Relaxed crystal structures

CoAl3O6 (R3), relaxed in HSE06:
{"group": "R3", "cell": {"a": 4.752, "c": 12.968}, "sites": [["Co", "3a", 0, 0, 0], ["Al", "3a", 0, 0, 0.1989], ["Al", "3a", 0, 0, 0.4932], ["Al", "3a", 0, 0, 0.6943], ["O", "9b", 0.0275, 0.6687, 0.7619], ["O", "9b", 0.0301, 0.3613, 0.2614]]}

Dy3CoO6 (Cmc21), relaxed in r2SCAN+U:
{"group": "Cmc2_1", "cell": {"a": 8.833, "b": 11.036, "c": 5.408}, "sites": [["Dy", "4a", 0, 0.1025, 0], ["Dy", "8b", 0.1957, 0.3921, 0.0517], ["Co", "4a", 0, 0.3141, 0.5788], ["O", "4a", 0, 0.2831, 0.2483], ["O", "4a", 0, 0.4601, 0.7469], ["O", "8b", 0.1572, 0.2371, 0.7658], ["O", "8b", 0.1605, 0.0168, 0.2776]]}
